Relaxed surfaces of Hf5Sc5Ge6 (Amm2)

Miller indices refer to the conventional cell with roughly a = 5.6 Å, b = 13.8 Å, c = 8.0 Å. A slab's termination, or an adsorbate's site, needn't be the most stable one. Unless it was free, the lattice is the bulk crystal's, which may come from another functional.

A (011) slab (12 Ge, 10 Hf and 10 Sc atoms), relaxed in r2SCAN with the first 12 atoms held:
32
Lattice="5.696 0 0 0 7.9723 0 0 0 27.1168" pbc="T T F"
Ge 2.848 3.455 11.702
Ge 0 6.57 11.707
Hf 1.42 1.025 12.087
Hf 4.276 1.025 12.087
Sc 0 4.036 12.722
Sc 2.848 5.996 12.703
Ge 2.848 0.166 14.398
Ge 0 1.907 14.395
Sc 2.848 3.061 14.401
Sc 0 6.964 14.408
Hf 0 4.036 16.108
Sc 2.848 6.001 16.094
Sc 0 3.334 7.465
Ge 2.848 4.068 7.538
Ge 0 6.043 7.499
Sc 2.848 6.765 7.474
Sc 2.848 2.066 9.254
Hf 0 7.956 9.308
Hf 1.422 5.033 9.802
Hf 4.274 5.033 9.802
Ge 0 2.57 10.108
Ge 2.848 7.485 10.118
Hf 1.418 1.055 16.761
Hf 4.278 1.055 16.761
Ge 2.848 3.483 17.026
Ge 0 6.586 17.024
Ge 0 2.586 18.82
Hf 1.42 5.039 18.886
Hf 4.276 5.039 18.886
Ge 2.848 7.488 18.864
Sc 2.848 2.172 19.442
Sc 0 7.9 19.437

A (231) slab (30 Ge, 25 Hf and 25 Sc atoms), relaxed in r2SCAN with the first 22 atoms held:
80
Lattice="9.798 0 0 -0.026 13.7899 0 0 0 25.5743" pbc="T T F"
Sc 6.622 6.929 11.062
Ge 1.635 8.628 11.122
Sc 6.618 10.32 11.06
Ge 5.131 1.731 12.135
Hf 0.137 0.022 12.204
Sc 0.138 3.408 12.199
Ge 4.563 5.935 12.534
Ge 4.551 11.323 12.536
Hf 6.66 4.044 12.794
Hf 1.766 6.332 12.778
Sc 4.231 8.624 12.768
Sc 9.061 8.618 12.817
Hf 1.744 10.938 12.788
Hf 6.656 13.227 12.784
Ge 8.754 5.936 13.04
Ge 8.741 11.318 13.043
Sc 3.392 0.037 13.379
Ge 8.203 1.736 13.44
Sc 3.388 3.428 13.377
Hf 6.679 6.92 14.522
Ge 1.874 8.629 14.452
Sc 6.679 10.306 14.517
Ge 2.01 1.739 7.649
Sc 6.719 3.418 7.782
Hf 6.721 0.007 7.941
Ge 1.11 5.948 7.87
Ge 1.072 11.318 7.852
Hf 3.143 4.166 8.132
Hf 8.18 6.225 8.145
Hf 8.136 11.056 8.142
Hf 3.13 13.129 8.117
Ge 5.385 11.391 8.229
Ge 5.41 5.874 8.269
Sc 1.035 8.624 8.273
Sc 5.602 8.609 8.371
Sc 0.092 0.029 8.743
Ge 4.757 1.737 8.667
Sc 0.105 3.429 8.75
Ge 8.254 8.622 9.536
Sc 3.332 10.349 9.838
Hf 3.363 6.871 9.876
Ge 7.803 4.412 10.235
Ge 7.84 12.827 10.292
Hf 4.993 4.01 10.425
Hf 5.004 13.256 10.406
Sc 2.487 1.718 10.499
Sc 7.5 1.72 10.516
Hf 0.06 6.388 10.491
Hf 0.051 10.857 10.488
Ge 2.174 4.431 10.731
Ge 2.161 12.814 10.72
Ge 1.318 12.827 14.84
Ge 1.348 4.434 14.851
Sc 1.017 1.73 15.077
Sc 5.832 1.73 15.073
Hf 3.463 6.389 15.082
Hf 3.447 10.896 15.073
Hf 8.311 13.239 15.144
Hf 8.329 4.039 15.151
Ge 5.511 4.422 15.334
Ge 5.497 12.841 15.313
Sc 0.152 6.882 15.71
Sc 0.163 10.389 15.748
Ge 5.029 8.636 15.969
Hf 3.396 0.015 16.744
Sc 3.428 3.413 16.807
Ge 8.5 1.728 16.864
Sc 7.592 8.625 17.203
Ge 7.898 5.893 17.286
Sc 2.55 8.634 17.322
Ge 7.87 11.388 17.318
Hf 5.141 6.267 17.412
Hf 5.113 11.038 17.408
Hf 0.392 4.12 17.452
Hf 0.356 13.141 17.466
Ge 2.441 5.936 17.749
Ge 2.391 11.335 17.709
Sc 6.533 0.027 17.765
Sc 6.62 3.464 17.78
Ge 1.619 1.729 17.923

A (010) slab (12 Ge, 10 Hf and 10 Sc atoms), relaxed in r2SCAN with the first 12 atoms held:
32
Lattice="5.696 0 0 0 7.9563 0 0 0 27.1285" pbc="T T F"
Sc 2.848 4.974 11.024
Sc 0 6.916 11.031
Ge 0 1.103 12.72
Ge 2.848 2.848 12.72
Hf 0 3.982 12.72
Sc 2.848 7.91 12.72
Sc 2.848 4.974 14.415
Sc 0 6.916 14.409
Hf 1.42 1.986 15.013
Hf 4.276 1.986 15.013
Ge 0 4.403 15.419
Ge 2.848 7.51 15.422
Sc 2.848 0.866 7.668
Sc 0 3.108 7.663
Ge 0 0.457 8.222
Hf 1.425 5.973 8.199
Hf 4.271 5.973 8.199
Ge 2.848 3.519 8.26
Ge 0 4.423 10.081
Ge 2.848 7.495 10.087
Hf 1.422 1.984 10.344
Hf 4.274 1.984 10.344
Ge 0 0.467 16.979
Ge 2.848 3.513 17.016
Hf 1.418 5.978 17.348
Hf 4.278 5.978 17.348
Sc 2.848 0.972 17.827
Sc 0 2.989 17.858
Ge 0 4.907 19.644
Ge 2.848 7.022 19.642
Hf 0 7.549 19.558
Sc 2.848 4.328 19.667

A (101) slab (30 Ge, 25 Hf and 25 Sc atoms), relaxed in r2SCAN with the first 22 atoms held:
80
Lattice="9.785 0 0 0 13.8176 0 0 0 25.5629" pbc="T T F"
Sc 2.47 5.22 11.063
Ge 7.289 6.909 11.116
Sc 2.47 8.598 11.063
Ge 0.978 0 12.131
Sc 5.783 1.696 12.194
Sc 5.783 12.122 12.194
Ge 0.427 4.209 12.526
Ge 0.427 9.609 12.526
Hf 2.522 2.293 12.773
Hf 7.419 4.616 12.778
Hf 0.084 6.909 12.771
Sc 4.936 6.909 12.8
Hf 7.419 9.202 12.778
Hf 2.522 11.525 12.773
Ge 4.61 4.207 13.033
Ge 4.61 9.611 13.033
Ge 4.055 0 13.431
Sc 9.02 1.689 13.379
Sc 9.02 12.128 13.379
Ge 7.528 6.909 14.447
Sc 2.549 5.213 14.509
Sc 2.549 8.605 14.509
Ge 7.624 0 7.638
Sc 2.586 1.721 7.814
Ge 6.755 4.254 7.831
Ge 6.755 9.564 7.831
Sc 2.586 12.097 7.814
Hf 8.798 2.4 8.117
Hf 8.798 11.418 8.117
Ge 1.267 4.151 8.235
Hf 4.027 4.562 8.154
Hf 4.027 9.255 8.154
Ge 1.267 9.666 8.235
Sc 1.554 6.909 8.341
Hf 6.568 6.909 8.378
Ge 0.676 0 8.712
Sc 5.756 1.708 8.752
Sc 5.756 12.109 8.752
Ge 4.117 6.909 9.661
Sc 8.99 5.176 9.829
Sc 8.99 8.641 9.829
Ge 3.682 2.696 10.23
Ge 3.682 11.121 10.23
Hf 0.867 2.286 10.414
Hf 0.867 11.532 10.414
Hf 3.334 0 10.494
Sc 8.151 0 10.473
Hf 5.716 4.665 10.488
Hf 5.716 9.153 10.488
Ge 7.827 2.714 10.715
Ge 7.827 11.104 10.715
Ge 6.986 2.703 14.825
Ge 6.986 11.114 14.825
Sc 1.701 0 15.092
Hf 6.638 0 15.053
Hf 9.107 4.643 15.057
Hf 9.107 9.175 15.057
Hf 4.186 2.286 15.151
Hf 4.186 11.532 15.151
Ge 1.373 2.698 15.355
Ge 1.373 11.119 15.355
Sc 5.818 5.175 15.732
Sc 5.818 8.643 15.732
Ge 0.865 6.909 15.825
Sc 9.036 1.698 16.78
Sc 9.036 12.12 16.78
Ge 4.391 0 16.852
Hf 3.397 6.909 17.096
Ge 3.782 4.187 17.346
Sc 8.25 6.909 17.319
Ge 3.782 9.63 17.346
Hf 6.037 2.435 17.428
Hf 1.044 4.628 17.4
Hf 1.044 9.189 17.4
Hf 6.037 11.383 17.428
Ge 8.125 4.212 17.736
Ge 8.125 9.605 17.736
Sc 2.491 1.75 17.775
Sc 2.491 12.068 17.775
Ge 7.153 0 17.887

A (011) slab (12 Ge, 10 Hf and 10 Sc atoms), relaxed in r2SCAN with the first 12 atoms held:
32
Lattice="5.696 0 0 0 7.9723 0 0 0 27.1037" pbc="T T F"
Sc 0 0.034 11.023
Sc 2.848 1.994 11.004
Sc 0 2.962 12.709
Ge 2.848 4.136 12.7
Ge 0 5.877 12.696
Sc 2.848 7.032 12.703
Hf 0 0.034 14.409
Sc 2.848 1.999 14.395
Hf 1.42 5.023 14.994
Hf 4.276 5.023 14.994
Ge 0 2.584 15.39
Ge 2.848 7.44 15.391
Sc 2.848 6.157 7.632
Hf 0 3.885 7.762
Ge 0 6.568 8.143
Hf 1.418 1.061 8.18
Hf 4.278 1.061 8.18
Ge 2.848 3.478 8.16
Ge 0 2.534 10.107
Ge 2.848 7.451 10.061
Hf 1.417 5.001 10.292
Hf 4.279 5.001 10.292
Ge 2.848 3.485 16.992
Ge 0 6.546 16.985
Hf 1.419 1.028 17.289
Hf 4.277 1.028 17.289
Sc 0 3.99 17.796
Sc 2.848 6.042 17.801
Ge 0 2.072 19.571
Sc 2.848 2.66 19.649
Sc 0 7.374 19.649
Ge 2.848 7.967 19.57

A (151) slab (30 Ge, 25 Hf and 25 Sc atoms), relaxed in r2SCAN with the first 24 atoms held:
80
Lattice="9.785 0 0 -3.3968 13.4832 0 0 0 26.1997" pbc="T T F"
Hf 2.285 13.111 11.129
Sc 0.765 5.62 11.297
Hf 7.263 4.79 11.505
Ge 5.491 9.392 11.58
Ge 2.415 10.508 12.246
Hf 4.028 1.611 12.313
Sc 0.767 0.808 12.529
Hf 5.6 6.784 12.694
Ge 2.808 6.359 12.914
Ge -0.427 3.597 13.024
Sc 7.315 1.823 13.142
Sc 0.686 8.576 13.068
Hf -0.165 11.93 13.095
Sc 4.768 11.955 13.11
Ge -1.376 6.793 13.176
Ge 5.175 4.033 13.282
Hf 2.366 3.605 13.502
Sc 7.234 9.598 13.67
Hf 3.947 8.767 13.878
Ge 2.176 13.369 13.953
Ge 2.496 1.002 14.619
Hf 0.712 5.589 14.686
Sc 7.236 4.785 14.902
Hf 2.285 10.761 15.067
Ge 8.876 2.59 7.63
Sc 4.097 6.47 7.822
Hf 7.297 6.925 7.765
Hf -1.059 11.946 8.057
Ge 3.038 9 8.224
Ge 6 11.965 8.151
Sc 7.285 0.554 8.4
Sc 1.445 3.977 8.353
Hf 6.57 4.057 8.367
Ge -1.225 9.287 8.375
Ge 1.674 12.41 8.45
Sc 0.88 7.41 8.582
Hf 5.786 9.223 8.718
Sc 3.964 1.573 8.913
Hf 0.758 0.826 8.998
Ge -0.902 5.338 9.229
Hf 3.926 11.122 9.79
Ge 5.72 6.562 9.942
Sc 0.727 10.304 10.098
Hf 8.901 2.75 10.405
Ge 6.047 2.407 10.481
Ge -0.504 13.072 10.61
Sc 3.991 4.593 10.671
Ge 1.934 2.795 10.759
Sc -1.676 7.989 10.771
Hf 3.197 7.962 10.753
Sc -2.551 11.346 10.81
Ge 8.507 0.017 10.919
Ge -0.521 10.376 15.284
Sc 4.816 2.454 15.45
Ge 6.048 7.578 15.404
Sc -2.646 12.549 15.406
Hf -0.111 2.451 15.452
Sc 3.996 5.809 15.534
Ge 5.085 10.802 15.581
Ge 1.928 7.977 15.738
Hf -0.941 7.639 15.797
Sc 7.26 0.117 16.131
Ge 2.294 3.834 16.269
Hf 0.659 12.738 16.413
Ge -0.861 5.039 16.955
Hf 7.161 9.555 17.152
Sc 4.053 8.808 17.296
Hf 2.223 1.162 17.495
Sc 7.15 3.034 17.699
Ge 9.229 1.088 17.825
Hf 6.561 6.382 17.759
Sc 0.635 9.823 17.817
Ge 2.881 11.434 17.761
Ge 4.965 1.392 17.932
Sc 1.402 6.378 17.91
Ge -1.441 11.892 18.024
Hf 5.599 11.907 18.139
Hf 0.714 3.425 18.416
Sc 4.021 3.972 18.36
Ge -1.039 7.812 18.594

A (100) slab (12 Ge, 10 Hf and 10 Sc atoms), relaxed in r2SCAN with the first 16 atoms held:
32
Lattice="7.9723 0 0 -4.0021 6.8949 0 0 0 24.9643" pbc="T T F"
Ge 5.42 0.979 10.348
Ge 1.435 2.492 10.348
Sc 3.968 3.506 10.348
Ge -1.875 5.179 10.348
Sc 1.04 5.192 10.348
Hf 3.968 6.892 10.348
Hf 2.981 0.582 11.768
Hf -0.993 2.871 11.768
Ge 0.564 0.979 13.196
Ge 4.549 2.486 13.196
Sc 2.008 3.487 13.196
Ge -0.134 5.183 13.196
Sc 4.943 5.186 13.196
Sc 2.004 6.878 13.196
Hf 2.981 0.582 14.624
Hf -0.993 2.871 14.624
Sc 5.952 0.078 7.62
Ge 0.534 0.927 7.573
Ge 4.513 2.544 7.563
Sc 1.95 3.387 7.597
Sc -2.921 5.187 7.62
Ge -0.065 5.18 7.563
Hf 2.992 0.58 8.796
Hf -1.001 2.879 8.796
Hf 0.065 0.112 15.88
Sc 4.028 3.427 15.851
Sc 0.942 5.204 15.851
Ge 1.492 2.592 15.984
Ge 5.363 0.965 16.313
Ge -1.858 5.123 16.313
Hf 2.71 0.627 17.37
Hf -0.819 2.659 17.37

A (053) slab (36 Ge, 30 Hf and 30 Sc atoms), relaxed in r2SCAN with the first 42 atoms held:
96
Lattice="5.696 0 0 0 28.7267 0 0 0 28.7526" pbc="T T F"
Ge 0 4.473 11.926
Ge 0 16.055 12.014
Hf 1.42 6.935 12.127
Hf 4.276 6.935 12.127
Hf 0 9.972 12.275
Sc 2.848 17.175 12.298
Ge 0 0.239 12.438
Sc 2.848 11.883 12.733
Sc 0 26.263 12.815
Ge 2.848 9.187 13.093
Sc 0 20.962 13.24
Sc 2.848 28.17 13.267
Hf 1.42 2.505 13.389
Hf 4.276 2.505 13.389
Ge 2.848 22.103 13.513
Ge 2.848 4.956 13.599
Ge 0 12.212 13.84
Ge 0 23.795 13.928
Hf 1.42 14.675 14.04
Hf 4.276 14.675 14.04
Hf 0 17.711 14.188
Sc 2.848 24.914 14.211
Ge 0 7.979 14.351
Sc 2.848 19.622 14.646
Sc 0 5.276 14.728
Ge 2.848 16.926 15.006
Sc 2.848 7.183 15.181
Sc 0 28.701 15.154
Hf 1.42 10.244 15.302
Hf 4.276 10.244 15.302
Ge 2.848 1.116 15.427
Ge 2.848 12.696 15.512
Ge 0 2.807 15.841
Ge 0 19.951 15.753
Hf 1.42 22.414 15.954
Hf 4.276 22.414 15.954
Sc 2.848 3.927 16.125
Hf 0 25.45 16.101
Ge 0 15.718 16.265
Sc 0 13.015 16.642
Sc 2.848 27.361 16.56
Ge 2.848 24.665 16.92
Sc 0 26.981 7.519
Ge 2.848 27.539 7.771
Ge 0 0.804 8.25
Sc 2.848 1.458 8.387
Hf 0 22.99 8.772
Sc 2.848 25.201 8.994
Ge 2.848 22.546 9.155
Sc 0 5.786 9.481
Ge 2.848 6.577 9.726
Ge 0 25.468 9.823
Ge 0 8.427 10.143
Hf 1.42 27.925 10.216
Hf 4.276 27.925 10.216
Sc 2.848 9.256 10.343
Hf 0 2.197 10.46
Ge 0 21.164 10.612
Sc 2.848 4.197 10.878
Ge 2.848 1.512 11.125
Sc 0 18.537 11.093
Sc 2.848 20.543 11.185
Sc 0 13.388 11.369
Hf 1.417 23.526 11.446
Hf 4.279 23.526 11.446
Ge 2.848 14.328 11.679
Ge 2.848 25.967 11.709
Sc 0 7.755 17.012
Sc 2.848 15.062 17.022
Hf 1.418 18.009 17.17
Hf 4.278 18.009 17.17
Ge 2.848 8.803 17.308
Ge 2.848 20.418 17.641
Ge 0 27.709 17.611
Hf 1.416 1.414 17.942
Hf 4.28 1.414 17.942
Ge 0 10.643 17.945
Hf 0 4.392 18.019
Sc 2.848 11.459 18.02
Sc 2.848 6.35 18.376
Sc 0 20.681 18.364
Ge 0 23.403 18.365
Ge 2.848 3.713 18.783
Sc 2.848 22.83 18.899
Hf 1.419 25.779 19.061
Hf 4.277 25.779 19.061
Ge 0 6.662 19.389
Ge 2.848 28.17 19.626
Hf 1.457 8.944 19.786
Hf 4.239 8.944 19.786
Ge 0 2.486 20.333
Sc 0 28.454 20.273
Sc 2.848 1.902 20.817
Hf 1.455 4.928 20.939
Hf 4.241 4.928 20.939
Ge 2.848 7.235 21.393

A (012) slab (36 Ge, 30 Hf and 30 Sc atoms), relaxed in r2SCAN with the first 42 atoms held:
96
Lattice="5.696 0 0 0 28.7577 0 0 0 28.7463" pbc="T T F"
Ge 2.848 3.025 11.924
Ge 2.848 20.189 12.014
Hf 1.42 0.582 12.118
Hf 4.276 0.582 12.118
Sc 0 19.052 12.305
Sc 2.848 26.26 12.261
Ge 2.848 7.256 12.431
Hf 0 24.356 12.746
Sc 2.848 9.964 12.793
Ge 0 27.067 13.087
Sc 2.848 15.261 13.234
Sc 0 8.065 13.281
Hf 1.42 4.99 13.387
Hf 4.276 4.99 13.387
Ge 0 14.139 13.505
Ge 0 2.542 13.601
Ge 2.848 24.043 13.835
Ge 2.848 12.449 13.926
Hf 1.42 21.6 14.029
Hf 4.276 21.6 14.029
Sc 0 11.312 14.216
Sc 2.848 18.521 14.173
Ge 2.848 28.274 14.342
Sc 2.848 2.224 14.705
Hf 0 16.617 14.657
Ge 0 19.328 14.999
Sc 2.848 7.522 15.146
Sc 0 0.326 15.193
Hf 1.42 26.008 15.298
Hf 4.276 26.008 15.298
Ge 0 6.399 15.416
Ge 0 23.56 15.512
Ge 2.848 16.303 15.747
Ge 2.848 4.71 15.837
Hf 1.42 13.861 15.941
Hf 4.276 13.861 15.941
Sc 0 3.572 16.128
Sc 2.848 10.781 16.084
Ge 2.848 20.535 16.254
Hf 0 8.877 16.569
Sc 2.848 23.242 16.616
Ge 0 11.588 16.91
Sc 2.848 9.35 7.523
Ge 0 8.809 7.715
Sc 0 6.163 8.347
Ge 2.848 6.808 8.277
Sc 2.848 13.275 8.621
Hf 0 11.075 9.088
Ge 0 13.733 9.178
Sc 2.848 1.733 9.475
Ge 0 0.979 9.668
Ge 2.848 10.83 9.83
Hf 1.42 8.362 10.216
Hf 4.276 8.362 10.216
Ge 2.848 27.873 10.173
Sc 0 27.053 10.322
Sc 2.848 5.292 10.416
Ge 2.848 15.029 10.596
Hf 0 3.302 10.937
Sc 2.848 17.682 11.034
Ge 0 6.011 11.097
Sc 0 15.74 11.218
Sc 2.848 22.836 11.353
Hf 1.42 12.713 11.463
Hf 4.276 12.713 11.463
Ge 0 21.933 11.63
Ge 0 10.276 11.741
Sc 0 21.191 17.017
Sc 2.848 28.491 17.011
Hf 1.422 18.256 17.161
Hf 4.274 18.256 17.161
Ge 0 27.452 17.285
Ge 2.848 8.557 17.6
Ge 0 15.834 17.591
Hf 1.418 6.14 17.921
Hf 4.278 6.14 17.921
Ge 2.848 25.622 17.94
Sc 2.848 3.117 17.989
Sc 0 24.802 18.016
Hf 0 1.161 18.388
Ge 2.848 12.867 18.397
Sc 2.848 15.579 18.356
Ge 0 3.831 18.761
Sc 0 13.43 18.882
Hf 1.421 10.49 19.052
Hf 4.275 10.49 19.052
Ge 2.848 0.883 19.381
Ge 0 8.085 19.567
Hf 1.385 27.354 19.755
Hf 4.311 27.354 19.755
Sc 2.848 7.811 20.263
Ge 2.848 5.068 20.359
Sc 0 5.63 20.799
Hf 1.38 2.623 20.914
Hf 4.316 2.623 20.914
Ge 0 0.31 21.36

A (031) slab (18 Ge, 15 Hf and 15 Sc atoms), relaxed in r2SCAN with the first 19 atoms held:
48
Lattice="5.696 0 0 0 13.7899 0 0 0 26.8545" pbc="T T F"
Sc 2.848 6.935 11.382
Sc 2.848 10.326 11.379
Ge 0 1.739 11.486
Hf 1.42 13.233 12.346
Hf 4.276 13.233 12.346
Hf 1.42 4.049 12.363
Hf 4.276 4.049 12.363
Ge 2.848 1.74 13.227
Hf 0 6.926 13.347
Sc 0 10.311 13.339
Ge 2.848 5.945 13.915
Ge 2.848 11.333 13.918
Sc 2.848 8.634 14.317
Sc 0 1.733 14.401
Ge 0 4.434 14.789
Ge 0 12.842 14.785
Sc 2.848 0.049 15.368
Sc 2.848 3.44 15.365
Ge 0 8.643 15.472
Ge 0 8.633 7.361
Hf 1.388 6.523 8.402
Hf 4.308 6.523 8.402
Hf 1.382 10.753 8.439
Hf 4.314 10.753 8.439
Sc 0 3.585 9.407
Ge 2.848 8.626 9.382
Hf 0 13.596 9.528
Ge 2.848 12.92 9.614
Ge 2.848 4.407 9.771
Sc 2.848 1.742 10.444
Sc 0 8.605 10.496
Ge 0 5.967 10.825
Ge 0 11.245 10.858
Hf 1.422 6.365 16.353
Hf 4.274 6.365 16.353
Hf 1.426 10.933 16.351
Hf 4.27 10.933 16.351
Ge 2.848 8.65 17.388
Hf 0 13.756 17.368
Sc 0 3.478 17.453
Ge 2.848 4.386 17.838
Ge 2.848 12.886 17.836
Sc 2.848 1.737 18.173
Sc 0 8.67 18.305
Ge 0 6.049 18.776
Ge 0 11.307 18.775
Sc 2.848 6.63 19.24
Sc 2.848 10.66 19.247

A (113) slab (30 Ge, 25 Hf and 25 Sc atoms), relaxed in r2SCAN with the first 24 atoms held:
80
Lattice="9.798 0 0 -3.3663 13.4908 0 0 0 26.1793" pbc="T T F"
Hf 8.083 1.473 11.106
Sc 3.15 7.445 11.297
Hf -0.141 6.626 11.507
Ge -1.9 11.227 11.573
Ge 4.825 12.351 12.237
Hf 6.424 3.47 12.293
Sc 3.148 2.634 12.535
Hf -1.792 8.613 12.688
Ge 5.209 8.2 12.905
Ge 1.965 5.438 13.016
Sc 0.766 0.31 13.114
Sc 5.596 0.271 13.084
Sc -0.103 3.656 13.121
Hf 3.093 10.411 13.077
Ge 1.018 8.635 13.163
Ge 7.573 5.871 13.279
Hf 4.772 5.457 13.475
Sc -0.161 11.428 13.666
Ge 7.953 1.72 13.942
Hf 6.346 10.609 13.876
Ge 4.88 2.843 14.606
Hf 3.112 7.454 14.662
Sc -0.164 6.618 14.904
Hf 4.695 12.596 15.057
Ge 1.547 4.348 7.632
Hf -0.095 8.784 7.801
Sc 6.443 8.28 7.867
Ge 1.975 0.345 8.119
Hf 4.722 0.282 8.075
Sc -0.887 5.836 8.285
Ge 5.432 10.839 8.258
Ge 7.492 0.801 8.375
Sc 3.872 5.796 8.359
Ge 1.165 11.117 8.371
Hf -0.114 2.427 8.523
Sc 3.239 9.222 8.564
Hf -1.615 11.087 8.676
Sc 6.342 3.413 8.906
Hf 3.163 2.632 9.044
Ge 1.481 7.112 9.179
Hf 6.344 12.995 9.75
Ge -1.67 8.406 9.94
Sc 3.16 12.143 10.073
Hf 1.501 4.562 10.412
Ge 8.446 4.253 10.469
Ge 5.285 1.426 10.61
Hf 6.39 6.433 10.688
Sc 5.585 9.789 10.748
Ge 4.325 4.637 10.76
Sc 0.734 9.847 10.787
Sc -0.165 13.19 10.796
Ge 1.108 1.839 10.949
Ge 1.89 12.213 15.252
Hf 3.138 0.887 15.415
Sc 2.283 4.226 15.406
Sc 7.194 4.287 15.442
Ge -1.345 9.433 15.441
Sc 6.386 7.645 15.523
Ge -2.296 12.644 15.556
Ge 4.325 9.817 15.713
Hf 1.467 9.48 15.775
Sc -0.151 1.935 16.098
Ge 4.668 5.665 16.257
Hf 6.411 1.094 16.392
Ge 1.51 6.894 16.978
Hf -0.172 11.457 17.123
Sc 6.433 10.697 17.254
Hf 4.608 3.003 17.497
Hf -0.253 4.831 17.539
Ge 5.314 13.302 17.731
Ge 1.802 2.97 17.807
Sc -0.844 8.171 17.838
Sc 3.064 11.698 17.797
Ge 7.423 3.189 17.923
Sc 3.791 8.227 17.903
Hf 1.63 0.302 18.093
Ge 4.357 0.284 18.054
Sc 6.402 5.722 18.348
Hf 3.083 5.273 18.413
Ge 1.397 9.723 18.542

A (071) slab (36 Ge, 30 Hf and 30 Sc atoms), relaxed in r2SCAN with the first 42 atoms held:
96
Lattice="5.696 0 0 0 28.6911 0 0 0 28.7707" pbc="T T F"
Ge 0 22.032 11.935
Ge 0 10.456 12.025
Hf 1.42 19.587 12.122
Hf 4.276 19.587 12.122
Sc 2.848 9.341 12.302
Sc 0 16.505 12.265
Ge 0 26.256 12.442
Sc 2.848 14.622 12.739
Sc 0 0.247 12.817
Ge 2.848 17.325 13.105
Hf 0 5.528 13.248
Sc 2.848 27.052 13.279
Hf 1.42 24.008 13.418
Hf 4.276 24.008 13.418
Ge 2.848 4.428 13.521
Ge 2.848 21.549 13.607
Ge 0 2.734 13.941
Ge 0 14.31 13.85
Hf 1.42 11.865 14.038
Hf 4.276 11.865 14.038
Sc 2.848 1.619 14.217
Sc 0 8.783 14.18
Ge 0 18.534 14.357
Sc 2.848 6.9 14.655
Sc 0 21.216 14.733
Ge 2.848 9.603 15.02
Sc 2.848 19.33 15.194
Hf 0 26.497 15.163
Hf 1.42 16.286 15.334
Hf 4.276 16.286 15.334
Ge 2.848 25.397 15.436
Ge 2.848 13.826 15.523
Ge 0 6.588 15.766
Ge 0 23.703 15.857
Hf 1.42 4.143 15.954
Hf 4.276 4.143 15.954
Sc 0 1.061 16.096
Sc 2.848 22.588 16.133
Ge 0 10.812 16.273
Sc 0 13.494 16.649
Sc 2.848 27.869 16.57
Ge 2.848 1.881 16.936
Ge 2.848 27.817 7.698
Hf 0 28.232 7.656
Ge 0 25.685 8.25
Sc 2.848 25.19 8.348
Sc 0 3.574 8.63
Sc 2.848 1.417 9.018
Ge 2.848 4.045 9.258
Hf 0 20.621 9.599
Ge 2.848 20.019 9.667
Ge 0 1.15 9.849
Ge 0 18.037 10.145
Hf 1.415 27.351 10.194
Hf 4.281 27.351 10.194
Sc 2.848 17.365 10.312
Sc 0 24.268 10.442
Ge 0 5.318 10.596
Sc 2.848 22.339 10.928
Sc 0 7.935 11.068
Ge 2.848 25.009 11.111
Sc 2.848 6.054 11.258
Hf 1.42 3.024 11.485
Hf 4.276 3.024 11.485
Hf 0 13.053 11.472
Ge 2.848 12.193 11.636
Ge 2.848 0.577 11.723
Sc 2.848 11.464 17.03
Hf 0 18.72 17.04
Hf 1.422 8.541 17.199
Hf 4.274 8.541 17.199
Ge 2.848 17.713 17.326
Ge 2.848 6.124 17.631
Ge 0 27.555 17.625
Ge 0 15.906 17.936
Sc 2.848 15.057 18.037
Sc 0 22.102 17.996
Hf 1.423 25.125 17.955
Hf 4.273 25.125 17.955
Ge 0 3.164 18.435
Sc 0 5.867 18.377
Sc 2.848 20.166 18.384
Ge 2.848 22.808 18.791
Sc 2.848 3.725 18.908
Hf 1.424 0.797 19.097
Hf 4.272 0.797 19.097
Ge 0 19.904 19.412
Ge 2.848 27.082 19.621
Hf 1.451 17.611 19.803
Hf 4.245 17.611 19.803
Sc 0 26.803 20.293
Ge 0 24.065 20.411
Sc 2.848 24.626 20.823
Hf 1.461 21.626 20.961
Hf 4.235 21.626 20.961
Ge 2.848 19.313 21.413
